Relaxed surfaces of Sr2ScBiO6 (P21/c)

Miller indices refer to the conventional cell with roughly a = 5.8 Å, b = 5.8 Å, c = 10.0 Å, beta = 125.2°. A slab's termination, or an adsorbate's site, needn't be the most stable one. Unless it was free, the lattice is the bulk crystal's, which may come from another functional.

A (001) slab (2 Bi, 12 O, 2 Sc and 4 Sr atoms), relaxed in r2SCAN with the first 10 atoms held:
20
Lattice="5.7848 0 0 0 5.8268 0 0 0 21.8703" pbc="T T F"
O 5.349 0.108 10.073
Sr 0.037 2.72 10.07
O 3.318 3.022 10.07
Sr 2.845 5.633 10.073
O 1.649 1.247 11.798
O 1.225 4.16 11.798
Bi 5.779 0 12.12
Sc 2.886 2.913 12.12
O 4.548 1.666 12.443
O 4.124 4.58 12.443
O 4.484 1.62 7.763
O 4.166 4.538 7.847
Bi 2.919 2.885 8.076
Sc 5.688 5.791 8.091
O 1.338 4.241 8.283
O 1.539 1.331 8.425
Sr 2.824 0.283 13.969
Sr 0.129 3.106 13.975
O 2.483 2.722 14.114
O 0.38 5.702 14.169

A (001) slab (2 Bi, 12 O, 2 Sc and 4 Sr atoms), relaxed in r2SCAN with the first 10 atoms held:
20
Lattice="5.7848 0 0 0 5.8268 0 0 0 21.8703" pbc="T T F"
O 5.349 0.108 8.792
Sr 0.037 2.72 8.79
O 3.318 3.022 8.79
Sr 2.845 5.633 8.792
O 1.649 1.247 10.517
O 1.225 4.16 10.517
Bi 5.779 0 10.84
Sc 2.886 2.913 10.84
O 4.548 1.666 11.162
O 4.124 4.58 11.162
O 4.529 1.644 6.526
O 4.13 4.558 6.519
Bi 2.923 2.896 6.796
Sc 5.687 5.793 6.81
O 1.561 1.333 7.096
O 1.316 4.242 7.092
Sr 2.828 0.293 12.694
Sr 0.132 3.108 12.685
O 2.483 2.716 12.834
O 0.377 5.705 12.887

A (001) slab (2 Bi, 12 O, 2 Sc and 4 Sr atoms), relaxed in r2SCAN with the first 6 atoms held:
20
Lattice="5.7848 0 0 0 5.8268 0 0 0 21.8703" pbc="T T F"
O 4.529 1.644 6.508
O 4.13 4.558 6.501
Bi 2.923 2.896 6.778
Sc 5.687 5.793 6.792
O 1.561 1.333 7.078
O 1.316 4.242 7.074
Sr 0.026 2.744 8.699
Sr 2.842 5.656 8.7
O 5.39 0.073 8.768
O 3.289 3.002 8.792
O 1.687 1.183 10.53
O 1.153 4.101 10.561
Bi 5.77 0.005 10.851
Sc 2.898 2.943 10.886
O 4.599 1.711 11.118
O 4.062 4.657 11.117
Sr 2.81 0.297 12.693
Sr 0.138 3.109 12.693
O 2.509 2.728 12.853
O 0.341 5.708 12.907

A (001) slab with H added as an adsorbate (2 Bi, 1 H, 12 O, 2 Sc and 4 Sr atoms, net moment 1 μB), relaxed in r2SCAN with the first 6 atoms held:
21
Lattice="5.7848 0 0 0 5.8268 0 0 0 21.8703" pbc="T T F"
O 0.377 5.705 6.501
O 2.483 2.716 6.554
Sr 2.828 0.293 6.694
Sr 0.132 3.108 6.704
O 4.548 1.666 8.226
O 4.124 4.58 8.226
Bi 5.776 0.016 8.53
Sc 2.893 2.945 8.519
O 1.652 1.245 8.822
O 1.197 4.154 8.85
Sr 2.881 0.072 10.625
O 5.371 0.092 10.583
O 3.276 2.693 10.681
Sr 0.033 2.862 10.696
O 1.633 4.524 12.252
O 1.239 1.515 12.412
Sc 0.045 5.715 12.526
Bi 2.896 2.903 12.726
O 4.711 4.02 12.745
O 4.018 0.865 13.128
H 3.332 0.269 13.456

A (001) slab with H added as an adsorbate (2 Bi, 1 H, 12 O, 2 Sc and 4 Sr atoms, net moment 1 μB), relaxed in r2SCAN with the first 6 atoms held:
21
Lattice="5.7848 0 0 0 5.8268 0 0 0 21.8703" pbc="T T F"
O 4.529 1.644 6.508
O 4.13 4.558 6.501
Bi 2.923 2.896 6.778
Sc 5.687 5.793 6.792
O 1.561 1.333 7.078
O 1.316 4.242 7.074
Sr 0.02 2.767 8.47
Sr 2.828 5.708 8.473
O 5.349 0.021 8.909
O 3.305 2.983 8.876
O 1.271 1.646 10.708
Sc 2.908 2.906 10.749
Bi 5.706 0.026 10.931
O 1.508 4.47 10.877
O 4.351 4.292 11.323
O 4.163 1.403 11.363
Sr 0.094 2.863 12.595
Sr 2.741 5.686 12.679
O 0.292 0.169 12.991
O 2.481 3.165 13.329
H 2.797 2.801 14.16

A (001) slab with H added as an adsorbate (2 Bi, 1 H, 12 O, 2 Sc and 4 Sr atoms, net moment 1 μB), relaxed in r2SCAN with the first 6 atoms held:
21
Lattice="5.7848 0 0 0 5.8268 0 0 0 21.8703" pbc="T T F"
O 0.377 5.705 6.501
O 2.483 2.716 6.554
Sr 2.828 0.293 6.694
Sr 0.132 3.108 6.704
O 4.548 1.666 8.226
O 4.124 4.58 8.226
Bi 5.773 0.013 8.53
Sc 2.887 2.959 8.529
O 1.195 4.147 8.785
O 1.644 1.246 8.893
Sr 5.776 2.942 10.628
O 5.368 5.656 10.583
O 3.272 3.031 10.685
Sr 2.85 5.776 10.679
O 1.194 1.546 12.266
O 1.535 4.482 12.361
Sc 5.782 0.02 12.526
O 4.085 1.079 12.691
Bi 2.839 2.806 12.732
O 4.764 4.075 13.13
H 5.411 3.43 13.445

A (001) slab with H added as an adsorbate (2 Bi, 1 H, 12 O, 2 Sc and 4 Sr atoms, net moment 1 μB), relaxed in r2SCAN with the first 6 atoms held:
21
Lattice="5.7848 0 0 0 5.8268 0 0 0 21.8703" pbc="T T F"
O 0.377 5.705 6.501
O 2.483 2.716 6.554
Sr 2.828 0.293 6.694
Sr 0.132 3.108 6.704
O 4.548 1.666 8.226
O 4.124 4.58 8.226
Bi 5.774 0.011 8.532
Sc 2.892 2.927 8.527
O 1.19 4.147 8.831
O 1.667 1.229 8.876
O 5.401 0.113 10.59
Sr 2.828 5.582 10.595
Sr 0.011 2.756 10.655
O 3.245 3.008 10.677
O 1.202 4.197 12.292
Sc 5.653 5.809 12.589
O 1.774 0.992 12.659
O 4.82 1.835 12.799
Bi 3.006 3.009 12.786
O 3.954 4.902 12.866
H 2.443 0.382 13.039

A (001) slab with H added as an adsorbate (2 Bi, 1 H, 12 O, 2 Sc and 4 Sr atoms, net moment 1 μB), relaxed in r2SCAN with the first 6 atoms held:
21
Lattice="5.7848 0 0 0 5.8268 0 0 0 21.8703" pbc="T T F"
O 0.377 5.705 6.501
O 2.483 2.716 6.554
Sr 2.828 0.293 6.694
Sr 0.132 3.108 6.704
O 4.548 1.666 8.226
O 4.124 4.58 8.226
Bi 5.77 0.002 8.531
Sc 2.888 2.949 8.522
O 1.203 4.128 8.794
O 1.639 1.222 8.895
Sr 5.781 2.918 10.62
O 5.353 5.655 10.578
O 3.284 2.985 10.688
Sr 2.841 5.775 10.695
O 1.213 1.505 12.25
O 1.538 4.464 12.345
Sc 5.758 5.812 12.531
O 4.095 1.058 12.745
Bi 2.835 2.782 12.727
O 4.791 4.003 13.157
H 5.406 3.322 13.459
